Relaxed crystal structures

NbSnB (Cmcm), relaxed in r2SCAN+rVV10:
{"group": "Cmcm", "cell": {"a": 3.24, "b": 19.275, "c": 3.066}, "sites": [["Nb", "4c", 0, 0.4319, 0.25], ["Sn", "4c", 0, 0.1795, 0.25], ["B", "4c", 0, 0.0224, 0.25]]}

CsNb3Sn5 (P6/mmm), relaxed in r2SCAN+rVV10:
{"group": "P6/mmm", "cell": {"a": 5.937, "c": 7.452}, "sites": [["Cs", "1a", 0, 0, 0], ["Nb", "3g", 0.5, 0, 0.5], ["Sn", "1b", 0, 0, 0.5], ["Sn", "4h", "1/3", "2/3", 0.1935]]}

CsNb3SnSb4 (P6/mmm), relaxed in r2SCAN+rVV10:
{"group": "P6/mmm", "cell": {"a": 5.817, "c": 9.071}, "sites": [["Cs", "1a", 0, 0, 0], ["Nb", "3g", 0.5, 0, 0.5], ["Sn", "1b", 0, 0, 0.5], ["Sb", "4h", "1/3", "2/3", 0.2432]]}

CsTi9AlSn2Sb4 (P-6m2), relaxed in r2SCAN+rVV10:
{"group": "P-6m2", "cell": {"a": 5.763, "c": 13.777}, "sites": [["Cs", "1e", "2/3", "1/3", 0], ["Al", "1d", "1/3", "2/3", 0.5], ["Ti", "3k", 0.8334, 0.1666, 0.5], ["Ti", "6n", 0.1702, 0.8298, 0.332], ["Sn", "2i", "2/3", "1/3", 0.3223], ["Sb", "2g", 0, 0, 0.1615], ["Sb", "2h", "1/3", "2/3", 0.1622]]}

CsTi15AlSn4Bi4 (P-6m2), relaxed in r2SCAN+rVV10:
{"group": "P-6m2", "cell": {"a": 5.813, "c": 18.961}, "sites": [["Cs", "1a", 0, 0, 0], ["Ti", "3k", 0.5008, 0.4992, 0.5], ["Ti", "6n", 0.498, 0.502, 0.2485], ["Ti", "6n", 0.8325, 0.1675, 0.377], ["Al", "1b", 0, 0, 0.5], ["Sn", "2g", 0, 0, 0.2466], ["Sn", "2h", "1/3", "2/3", 0.3741], ["Bi", "2h", "1/3", "2/3", 0.1199], ["Bi", "2i", "2/3", "1/3", 0.1189]]}

CsTi15AlSn4Bi4 (Amm2), relaxed in r2SCAN+rVV10:
{"group": "Amm2", "cell": {"a": 18.913, "b": 5.72, "c": 10.256}, "sites": [["Cs", "2a", 0, 0, 0.3327], ["Al", "2b", 0.5, 0, 0.3399], ["Ti", "2b", 0.5, 0, 0.8304], ["Ti", "4e", 0.5, 0.2529, 0.5824], ["Sn", "4c", 0.3742, 0, 0.6749], ["Ti", "4c", 0.3778, 0, 0.1812], ["Ti", "8f", 0.3766, 0.255, 0.4298], ["Sn", "4c", 0.2465, 0, 0.3356], ["Ti", "4c", 0.2479, 0, 0.8291], ["Ti", "8f", 0.2492, 0.2502, 0.5836], ["Bi", "4c", 0.1189, 0, -0.0004], ["Bi", "4c", 0.1198, 0, 0.6662]]}

CsTi21AlSn6Bi4 (Amm2), relaxed in r2SCAN+rVV10:
{"group": "Amm2", "cell": {"a": 23.469, "b": 6.037, "c": 9.841}, "sites": [["Cs", "2a", 0, 0, 0], ["Ti", "2b", 0.5, 0, 0.1984], ["Ti", "4c", 0.2004, 0, 0.4909], ["Ti", "4c", 0.2991, 0, 0.2048], ["Ti", "4c", 0.4011, 0, 0.488], ["Ti", "4e", 0.5, 0.2414, 0.935], ["Ti", "8f", 0.1986, 0.2387, 0.7523], ["Ti", "8f", 0.2988, 0.2395, 0.9329], ["Ti", "8f", 0.402, 0.2369, 0.7529], ["Al", "2b", 0.5, 0, 0.6762], ["Sn", "4c", 0.1955, 0, 0.0078], ["Sn", "4c", 0.3, 0, 0.676], ["Sn", "4c", 0.3996, 0, 0.0121], ["Bi", "4c", 0.0946, 0, 0.3322], ["Bi", "4c", 0.0956, 0, 0.6689]]}

KTi9Sn2Bi3 (C2/m), relaxed in r2SCAN+rVV10:
{"group": "C2/m", "cell": {"a": 9.961, "b": 6.107, "c": 21.304, "beta": 95.14}, "sites": [["K", "4i", 0.2377, 0, 0.4472], ["Ti", "4i", 0.3018, 0, 0.7242], ["Ti", "4i", 0.3469, 0, 0.9441], ["Ti", "4i", 0.3937, 0, 0.1668], ["Ti", "8j", 0.0424, 0.243, 0.7195], ["Ti", "8j", 0.0798, 0.2413, 0.9444], ["Ti", "8j", 0.1229, 0.2463, 0.1654], ["Sn", "4i", 0.1324, 0, 0.8323], ["Sn", "4i", 0.1788, 0, 0.0554], ["Bi", "4i", 0.1081, 0, 0.6089], ["Bi", "4i", 0.2129, 0, 0.2803], ["Bi", "4i", 0.4362, 0, 0.6075]]}

KHf3Ti6Sn2Bi3 (C2/m), relaxed in r2SCAN:
{"group": "C2/m", "cell": {"a": 9.985, "b": 6.395, "c": 21.826, "beta": 95.71}, "sites": [["K", "4i", 0.2348, 0, 0.4457], ["Hf", "4i", 0.3121, 0, 0.7261], ["Hf", "4i", 0.3588, 0, 0.9443], ["Hf", "4i", 0.406, 0, 0.1677], ["Ti", "8j", 0.0488, 0.2404, 0.7177], ["Ti", "8j", 0.0817, 0.2242, 0.9436], ["Ti", "8j", 0.1301, 0.2296, 0.1646], ["Sn", "4i", 0.1306, 0, 0.8312], ["Sn", "4i", 0.1825, 0, 0.0548], ["Bi", "4i", 0.1149, 0, 0.6088], ["Bi", "4i", 0.2082, 0, 0.2813], ["Bi", "4i", 0.4384, 0, 0.6077]]}

KTi9Nb3Al2Sn2Bi2 (C2/m), relaxed in r2SCAN:
{"group": "C2/m", "cell": {"a": 9.696, "b": 6.107, "c": 26.241, "beta": 94.05}, "sites": [["K", "4i", 0.2341, 0, 0.4556], ["Al", "4i", 0.8438, 0, 0.0445], ["Nb", "4i", 0.3713, 0, 0.0439], ["Ti", "8j", 0.1056, 0.2402, 0.0432], ["Sn", "4i", 0.1867, 0, 0.1343], ["Nb", "4i", 0.6594, 0, 0.134], ["Ti", "8j", 0.9256, 0.2362, 0.1336], ["Al", "4i", 0.8748, 0, 0.2246], ["Ti", "4i", 0.4006, 0, 0.2251], ["Ti", "8j", 0.1341, 0.244, 0.2236], ["Sn", "4i", 0.2164, 0, 0.3154], ["Nb", "4i", 0.7021, 0, 0.3125], ["Ti", "8j", 0.9596, 0.2376, 0.3148], ["Bi", "4i", 0.8939, 0, 0.4075], ["Bi", "4i", 0.5573, 0, 0.4075]]}

KTi6Nb3Pb3Sn2 (C2/m), relaxed in r2SCAN+rVV10:
{"group": "C2/m", "cell": {"a": 9.668, "b": 6.146, "c": 21.868, "beta": 93.02}, "sites": [["K", "4i", 0.1916, 0, 0.449], ["Nb", "4i", 0.3404, 0, 0.7296], ["Nb", "4i", 0.3604, 0, 0.9458], ["Nb", "4i", 0.3849, 0, 0.1642], ["Ti", "8j", 0.079, 0.251, 0.7277], ["Ti", "8j", 0.0948, 0.2482, 0.9455], ["Ti", "8j", 0.1166, 0.2472, 0.1627], ["Sn", "4i", 0.1418, 0, 0.8364], ["Sn", "4i", 0.1635, 0, 0.0545], ["Pb", "4i", 0.1456, 0, 0.6139], ["Pb", "4i", 0.1761, 0, 0.2807], ["Pb", "4i", 0.4808, 0, 0.61]]}

RbTi10Nb5Tl2PbSn4 (C2/m), relaxed in r2SCAN:
{"group": "C2/m", "cell": {"a": 9.722, "b": 6.187, "c": 31.919, "beta": 91.6}, "sites": [["Rb", "4i", 0.18, 0, 0.4644], ["Sn", "4i", 0.1613, 0, 0.0374], ["Nb", "4i", 0.6362, 0, 0.0373], ["Ti", "8j", 0.9025, 0.2484, 0.0372], ["Sn", "4i", 0.8533, 0, 0.1117], ["Nb", "4i", 0.3777, 0, 0.1118], ["Ti", "8j", 0.1119, 0.2489, 0.112], ["Sn", "4i", 0.1743, 0, 0.1865], ["Nb", "4i", 0.65, 0, 0.1862], ["Ti", "8j", 0.9161, 0.2491, 0.1863], ["Sn", "4i", 0.8614, 0, 0.2604], ["Nb", "4i", 0.3891, 0, 0.2614], ["Ti", "8j", 0.1206, 0.2459, 0.2612], ["Pb", "4i", 0.1746, 0, 0.3432], ["Nb", "4i", 0.658, 0, 0.3335], ["Ti", "8j", 0.9201, 0.251, 0.3341], ["Tl", "4i", 0.8496, 0, 0.4123], ["Tl", "4i", 0.5042, 0, 0.4151]]}

KTi8Nb4TlPb2Sn3 (C2/m), relaxed in r2SCAN+rVV10:
{"group": "C2/m", "cell": {"a": 9.686, "b": 6.15, "c": 26.456, "beta": 91.73}, "sites": [["K", "4i", 0.178, 0, 0.4572], ["Sn", "4i", 0.8464, 0, 0.0447], ["Nb", "4i", 0.371, 0, 0.0449], ["Ti", "8j", 0.105, 0.2482, 0.0452], ["Sn", "4i", 0.1689, 0, 0.1349], ["Nb", "4i", 0.6443, 0, 0.1346], ["Ti", "8j", 0.91, 0.2477, 0.1348], ["Sn", "4i", 0.8575, 0, 0.2247], ["Nb", "4i", 0.3835, 0, 0.2254], ["Ti", "8j", 0.1159, 0.2477, 0.2243], ["Pb", "4i", 0.1687, 0, 0.3215], ["Nb", "4i", 0.6541, 0, 0.3123], ["Ti", "8j", 0.914, 0.2506, 0.3142], ["Pb", "4i", 0.8413, 0, 0.4082], ["Tl", "4i", 0.5061, 0, 0.4096]]}

KTi6Nb3Pb3Sn2 (C2/m), relaxed in r2SCAN+rVV10:
{"group": "C2/m", "cell": {"a": 9.669, "b": 6.145, "c": 22.121, "beta": 98.36}, "sites": [["K", "4i", 0.2893, 0, 0.4479], ["Sn", "4i", 0.175, 0, 0.0543], ["Nb", "4i", 0.6511, 0, 0.054], ["Ti", "8j", 0.9168, 0.2482, 0.0544], ["Sn", "4i", 0.893, 0, 0.1631], ["Nb", "4i", 0.4201, 0, 0.1638], ["Ti", "8j", 0.1514, 0.2471, 0.1624], ["Pb", "4i", 0.2357, 0, 0.2802], ["Nb", "4i", 0.7185, 0, 0.2698], ["Ti", "8j", 0.9789, 0.2505, 0.2716], ["Pb", "4i", 0.937, 0, 0.3863], ["Pb", "4i", 0.6015, 0, 0.3878]]}

KTi6Nb3Pb3Sn2 (I4mm), relaxed in r2SCAN+rVV10:
{"group": "I4mm", "cell": {"a": 3.959, "c": 42.721}, "sites": [["K", "2a", 0, 0, 0.5], ["Pb", "2a", 0, 0, 0.0552], ["Ti", "4b", 0, 0.5, 0.1096], ["Pb", "2a", 0, 0, 0.1639], ["Nb", "2a", 0, 0, 0.6616], ["Ti", "4b", 0, 0.5, 0.2167], ["Sn", "2a", 0, 0, 0.2646], ["Nb", "2a", 0, 0, 0.7779], ["Sn", "2a", 0, 0, 0.8437], ["Nb", "2a", 0, 0, 0.3304], ["Ti", "4b", 0, 0.5, 0.3915], ["Pb", "2a", 0, 0, 0.9453]]}
